Computed properties of Ti4Co2LiIn4 (P2/m)

Ti4Co2LiIn4 was modelled from Ti4Co2AgIn4 (P2/m; itself a constructed crystal) by replacing Ag by Li.

How was it computed?
The geometry is from r2SCAN (VASP, 520 eV cutoff) under symmetry constraints. Values from PBEsol (VASP), the machine-learned potential SevenNet-l3i5 and BEEF-vdW (VASP) follow a separate relaxation.

Computing times, on virtual CPUs of a shared Intel Xeon server
Method | k-points | One run
r2SCAN (VASP) | 5×11×4 | not given
PBEsol (VASP) | 5×11×4 | not given
BEEF-vdW (VASP) | 5×11×4 | not given
SevenNet-l3i5 | n/a | under 1 s on 1 CPU
PBEsol+DMFT (w2dynamics) | 12×6×4 | 12 min on 16 CPUs
One run is the wall time to compute the 11-atom cell from scratch, at fixed geometry with those k-points, plus any analysis of its bands, orbitals and charges, which differs between methods. DMFT's k-points and times are for primitive cells, which can have fewer atoms, and one run covers its bands and all the iterations of its loop.

A machine-learned potential finds that this structure, once disturbed, distorts and gains at least 32 meV per atom. The properties listed below are for a state with no moment on Co. BEEF-vdW is a GGA with nonlocal correlation for dispersion forces, fitted with surface chemistry in mind. The density of states is a broadened average over interpolated bands, and can be 20% or more from the value at the Fermi level itself.

Where are the atoms?
The crystal is monoclinic (P2/m). Its primitive cell in extended XYZ format, in Å:
11
Lattice="7.3479 0 0.2036 0 3.072 0 -0.4132 0 8.5462" pbc="T T T"
Ti 1.986 0 4.842
Ti 4.949 0 3.907
Ti 2.379 0 1.51
Ti 4.556 0 7.24
Co 2.991 1.536 3.229
Co 3.944 1.536 5.521
Li 0 1.536 0
In 0.187 1.536 2.782
In 6.748 1.536 5.967
In 2.053 1.536 7.502
In 4.882 1.536 1.248

What is known of its stability?
At 0 K, SevenNet-l3i5 finds a vibration that is very soft or unstable.

What does the calculation predict?
Property | Method and value
Formation energy (eV/atom) | r2SCAN gives −0.274, PBEsol gives −0.291, SevenNet-l3i5 gives −0.317, BEEF-vdW gives −0.198
Volume per atom (Å³) | r2SCAN gives 17.56, PBEsol gives 17.12, SevenNet-l3i5 gives 18.00, BEEF-vdW gives 18.07
Bulk modulus (GPa) | SevenNet-l3i5 gives 82
Density of states within 0.4 eV of E_F (states/eV per atom) | r2SCAN gives 0.64, PBEsol gives 0.71, BEEF-vdW gives 0.76

It has no band gap in r2SCAN, and the states at the Fermi level are mainly Ti d and Co d. Dynamical mean-field theory (PBEsol+DMFT in w2dynamics; U = 7.3 eV and J = 0.88 eV on Co d; U = 3.7 eV and J = 0.57 eV on Ti d) describes the paramagnet at 600 K. Such results depend on U and J. The paramagnet is a Fermi liquid. It has a mass enhancement of 1.2 and no large unscreened d moment.